Monoclinic Cd3Sc3Sb3SeS2 from first principles

This crystal was modelled from CdInAsS (R3m; itself a constructed crystal) by replacing In by Sc, then replacing 33.3% of the S by Se in an ordered pattern, then replacing As by Sb.

Method
We optimised the atoms and lattice with plane-wave HSE06 in our DFT code, keeping the symmetry. For comparison we relaxed it with r2SCAN (our DFT code).

Computing times, on virtual CPUs of a shared AMD EPYC server
Method | k-points | One run
HSE06 (our DFT code) | 5×5×5 | 77 s on 12 CPUs
r2SCAN (our DFT code) | 5×5×5 | 2.8 min on 2 CPUs
PBE0 (our DFT code) | 2×2×2 | 81 s on 1 CPU
One run is the wall time to compute the 12-atom cell from scratch, at fixed geometry with those k-points, plus any analysis of its bands, orbitals and charges, which differs between methods. Semilocal runs correct the energies, forces and stresses of PBE0 (our DFT code) for a coarse k-mesh, and a single run's time leaves them out.

Spin-orbit coupling is left out of the properties listed below, though the crystal holds Sb. The formation energy's elemental references include the S8 molecule.

Structure
The crystal is monoclinic (Cm). Its primitive cell in extended XYZ format, in Å:
12
Lattice="2.2148 -1.2787 -7.2904 -0.004 -7.6862 0.0014 -6.6505 3.8396 -0.0029" pbc="T T T"
Se -2.222 1.283 -0.938
S 0.003 -2.558 -0.947
S -4.438 -2.57 -0.949
Sb -4.453 2.571 -4.589
Sb -2.225 -1.312 -4.587
Sb 0.019 -5.103 -4.585
Cd -6.592 3.806 -0.062
Cd -4.501 -0.049 -0.062
Cd -2.212 -3.763 -0.06
Sc -2.214 1.279 -3.522
Sc -0.001 -2.558 -3.419
Sc -4.44 -2.567 -3.42

Properties
Property | HSE06 | r2SCAN
Band gap (eV) | 1.22 | 0.86
Formation energy (eV/atom) | −0.756 | −0.772
Volume per atom (Å³) | 31.07 | 30.93

In HSE06 the gap is indirect. PBE0 typically makes a semiconductor's gap 0.5 eV too wide. The hybrid PBE0 in our DFT code disagrees on the band gap, giving 1.89 eV. Local-orbital LDA in the program CP2K disagrees on the band gap, giving 0.33 eV. rVV10+SOC in our DFT code has no result, as its electronic state failed the program's own checks.

Stability
At 0 K, the machine-learned potential PET-OMat-S finds no imaginary vibration at the zone centre.